Relaxed crystal structures

AgGaNb2S5 (Pmmm), relaxed in r2SCAN+rVV10:
{"group": "Pmmm", "cell": {"a": 3.231, "b": 3.402, "c": 15.222}, "sites": [["Ag", "1a", 0, 0, 0], ["Ga", "1c", 0, 0, 0.5], ["Nb", "2t", 0.5, 0.5, 0.2453], ["S", "1h", 0.5, 0.5, 0.5], ["S", "2q", 0, 0, 0.316], ["S", "2r", 0, 0.5, 0.127]]}

AgGaNb2S5 (P3m1), relaxed in r2SCAN+rVV10:
{"group": "P3m1", "cell": {"a": 3.411, "c": 34.232}, "sites": [["Ga", "1a", 0, 0, 0.0353], ["Ga", "1a", 0, 0, 0.9643], ["S", "1b", "1/3", "2/3", 0.0689], ["S", "1b", "1/3", "2/3", 0.9307], ["S", "1c", "2/3", "1/3", 0.158], ["Nb", "1b", "1/3", "2/3", 0.2017], ["S", "1c", "2/3", "1/3", 0.2473], ["Ag", "1b", "1/3", "2/3", 0.2999], ["S", "1b", "1/3", "2/3", 0.37], ["Nb", "1c", "2/3", "1/3", 0.4151], ["S", "1b", "1/3", "2/3", 0.4585], ["S", "1a", 0, 0, 0.5423], ["Nb", "1c", "2/3", "1/3", 0.5857], ["S", "1a", 0, 0, 0.6308], ["Ag", "1a", 0, 0, 0.7009], ["S", "1c", "2/3", "1/3", 0.7536], ["Nb", "1a", 0, 0, 0.7992], ["S", "1c", "2/3", "1/3", 0.8428]]}

AgGaNb2S5 (Pm), relaxed in r2SCAN+rVV10:
{"group": "Pm", "cell": {"a": 5.819, "b": 3.434, "c": 17.319, "beta": 96.91}, "sites": [["Ga", "1a", 0.0225, 0, 0.0676], ["S", "1b", 0.2377, 0.5, 0.0345], ["Ga", "1b", 0.475, 0.5, 0.9366], ["S", "1a", 0.7158, 0, 0.9716], ["S", "1a", 0.054, 0, 0.2007], ["S", "1b", 0.5701, 0.5, 0.2012], ["Nb", "1a", 0.7547, 0, 0.2911], ["Nb", "1b", 0.2669, 0.5, 0.2881], ["S", "1a", 0.1297, 0, 0.3781], ["S", "1b", 0.6254, 0.5, 0.3831], ["Ag", "1a", 0.8497, 0, 0.4878], ["Ag", "1b", 0.3097, 0.5, 0.4892], ["S", "1a", 0.8768, 0, 0.6273], ["S", "1b", 0.3801, 0.5, 0.6289], ["Nb", "1a", 0.2393, 0, 0.7163], ["Nb", "1b", 0.7502, 0.5, 0.718], ["S", "1a", 0.9469, 0, 0.8064], ["S", "1b", 0.4378, 0.5, 0.8044]]}

AgGaNb2S5 (Pmn21), relaxed in r2SCAN+rVV10:
{"group": "Pmn2_1", "cell": {"a": 3.423, "b": 17.193, "c": 5.778}, "sites": [["Ga", "2a", 0, 0.0518, 0], ["S", "2a", 0, 0.0272, 0.5986], ["S", "2a", 0, 0.1824, 0.0521], ["S", "2a", 0, 0.8159, 0.0491], ["Nb", "2a", 0, 0.2729, 0.3895], ["Nb", "2a", 0, 0.7276, 0.3805], ["S", "2a", 0, 0.3605, 0.0501], ["S", "2a", 0, 0.6368, 0.0506], ["Ag", "2a", 0, 0.4987, 0.0499]]}

AgGaNb2S5 (P31m), relaxed in r2SCAN+rVV10:
{"group": "P31m", "cell": {"a": 5.91, "c": 35.158}, "sites": [["Ga", "1a", 0, 0, 0.0341], ["Ga", "2b", "1/3", "2/3", 0.0342], ["Ga", "1a", 0, 0, 0.965], ["Ga", "2b", "1/3", "2/3", 0.9651], ["S", "3c", 0.6668, 0, 0.0668], ["S", "3c", 0.6664, 0, 0.9323], ["S", "3c", 0.335, 0, 0.1527], ["Nb", "1a", 0, 0, 0.1949], ["Nb", "2b", "1/3", "2/3", 0.1956], ["S", "3c", 0.3258, 0, 0.2396], ["Ag", "2b", "1/3", "2/3", 0.2877], ["S", "1a", 0, 0, 0.3537], ["S", "2b", "1/3", "2/3", 0.3558], ["Nb", "3c", 0.3243, 0, 0.3983], ["S", "1a", 0, 0, 0.4428], ["S", "2b", "1/3", "2/3", 0.4408], ["Ag", "2b", "1/3", "2/3", 0.5087], ["S", "3c", 0.3268, 0, 0.557], ["Nb", "1a", 0, 0, 0.6006], ["Nb", "2b", "1/3", "2/3", 0.6007], ["S", "3c", 0.3267, 0, 0.6442], ["Ag", "2b", "1/3", "2/3", 0.6929], ["S", "1a", 0, 0, 0.7593], ["S", "2b", "1/3", "2/3", 0.7606], ["Nb", "3c", 0.328, 0, 0.8041], ["S", "1a", 0, 0, 0.8474], ["S", "2b", "1/3", "2/3", 0.8462]]}

AgGaNb2S5 (C2), relaxed in r2SCAN+rVV10:
{"group": "C2", "cell": {"a": 6.681, "b": 11.838, "c": 9.413, "beta": 89.9}, "sites": [["Ga", "4c", 0.0031, 0, 0.1731], ["S", "2a", 0, 0.1353, 0], ["S", "2a", 0, 0.8637, 0], ["Ag", "4c", 0.1911, 0.2921, 0.1023], ["S", "4c", 0.2557, 0.0325, 0.3342], ["S", "4c", 0.745, 0.0314, 0.3337], ["S", "4c", 0.0011, 0.281, 0.3333], ["S", "4c", 0.4993, 0.2786, 0.335], ["Nb", "4c", 0.2479, 0.1986, 0.5017], ["Nb", "2b", 0, 0.4395, 0.5], ["Nb", "2b", 0, 0.9423, 0.5]]}

AgGaNb2S5 (P21/m), relaxed in r2SCAN+rVV10:
{"group": "P2_1/m", "cell": {"a": 6.517, "b": 3.494, "c": 15.66, "beta": 85.66}, "sites": [["S", "2e", 0.2116, 0.25, -0.0153], ["Nb", "2e", 0.5325, 0.25, 0.0856], ["Nb", "2e", 0.1669, 0.75, 0.0957], ["S", "2e", 0.9322, 0.25, 0.1788], ["S", "2e", 0.4392, 0.75, 0.1915], ["Ga", "2e", 0.9326, 0.25, 0.3298], ["Ag", "2e", 0.4523, 0.75, 0.3529], ["S", "2e", 0.6392, 0.25, 0.4132], ["S", "2e", 0.0852, 0.75, 0.3863]]}

AgGaNb2S5 (Pca21), relaxed in r2SCAN+rVV10:
{"group": "Pca2_1", "cell": {"a": 6.74, "b": 17.255, "c": 5.906}, "sites": [["Ga", "4a", 0.1039, 0.0553, 0], ["S", "4a", 0.1679, 0.9828, 0.3045], ["S", "4a", 0.1221, 0.1853, -0.0004], ["S", "4a", 0.6247, 0.1843, 0], ["Nb", "4a", 0.1212, 0.2736, 0.3358], ["Nb", "4a", 0.6302, 0.2738, 0.3291], ["S", "4a", 0.1239, 0.3611, 0], ["S", "4a", 0.6248, 0.3636, -0.0003], ["Ag", "4a", 0.1244, 0.4987, -0.0004]]}

AgGaNb2S5 (P3m1), relaxed in r2SCAN+rVV10:
{"group": "P3m1", "cell": {"a": 3.405, "c": 17.055}, "sites": [["S", "1b", "1/3", "2/3", 0], ["Ga", "1a", 0, 0, 0.0647], ["S", "1a", 0, 0, 0.1981], ["Nb", "1c", "2/3", "1/3", 0.2882], ["S", "1a", 0, 0, 0.378], ["Ag", "1a", 0, 0, 0.5187], ["S", "1a", 0, 0, 0.658], ["Nb", "1b", "1/3", "2/3", 0.7475], ["S", "1a", 0, 0, 0.8361]]}

AgGaNb2S5 (P3m1), relaxed in r2SCAN+rVV10:
{"group": "P3m1", "cell": {"a": 3.403, "c": 35.24}, "sites": [["Ga", "1a", 0, 0, 0.0344], ["Ga", "1a", 0, 0, 0.9654], ["S", "1b", "1/3", "2/3", 0.0671], ["S", "1b", "1/3", "2/3", 0.9326], ["S", "1c", "2/3", "1/3", 0.1528], ["Nb", "1b", "1/3", "2/3", 0.195], ["S", "1c", "2/3", "1/3", 0.2387], ["Ag", "1c", "2/3", "1/3", 0.3058], ["S", "1c", "2/3", "1/3", 0.3729], ["Nb", "1b", "1/3", "2/3", 0.4166], ["S", "1c", "2/3", "1/3", 0.4589], ["S", "1a", 0, 0, 0.5401], ["Nb", "1b", "1/3", "2/3", 0.5823], ["S", "1a", 0, 0, 0.626], ["Ag", "1a", 0, 0, 0.6931], ["S", "1a", 0, 0, 0.7602], ["Nb", "1b", "1/3", "2/3", 0.8039], ["S", "1a", 0, 0, 0.8461]]}

AgGaNb2S5 (Pmn21), relaxed in r2SCAN+rVV10:
{"group": "Pmn2_1", "cell": {"a": 3.422, "b": 34.426, "c": 5.773}, "sites": [["Nb", "2a", 0, 0.001, 0.7197], ["S", "2a", 0, 0.0435, 0.0594], ["S", "2a", 0, 0.1499, 0.5908], ["Ga", "2a", 0, 0.1623, -0.0079], ["S", "2a", 0, 0.2277, 0.0334], ["Nb", "2a", 0, 0.2732, 0.6989], ["S", "2a", 0, 0.3168, 0.0391], ["Ag", "2a", 0, 0.3861, 0.0409], ["S", "2a", 0, 0.4553, 0.0349], ["Nb", "2a", 0, 0.5, 0.7], ["S", "2a", 0, 0.9542, 0.0481], ["Ga", "2a", 0, 0.8893, -0.0084], ["S", "2a", 0, 0.8772, 0.5907], ["S", "2a", 0, 0.7715, 0.0405], ["Nb", "2a", 0, 0.7276, 0.707], ["S", "2a", 0, 0.6821, 0.0363], ["Ag", "2a", 0, 0.6133, 0.0323], ["S", "2a", 0, 0.5444, 0.0349]]}

GaS (P63/mmc), no spin, relaxed in r2SCAN+rVV10:
{"group": "P6_3/mmc", "cell": {"a": 3.579, "c": 15.566}, "sites": [["Ga", "4f", "1/3", "2/3", 0.1717], ["S", "4f", "1/3", "2/3", 0.6029]]}

AgGaNb2S5 (P21/m), relaxed in r2SCAN+rVV10:
{"group": "P2_1/m", "cell": {"a": 5.802, "b": 3.412, "c": 17.411, "beta": 92.94}, "sites": [["Ag", "2e", 0.247, 0.25, 0.4988], ["Ga", "2e", 0.1336, 0.25, 0.0609], ["Nb", "2e", 0.5564, 0.25, 0.2751], ["Nb", "2e", 0.9561, 0.25, 0.7245], ["S", "2e", 0.2035, 0.25, 0.1882], ["S", "2e", 0.2299, 0.25, 0.3622], ["S", "2e", 0.2709, 0.25, 0.6354], ["S", "2e", 0.2985, 0.25, 0.8142], ["S", "2e", 0.746, 0.25, 0.0138]]}
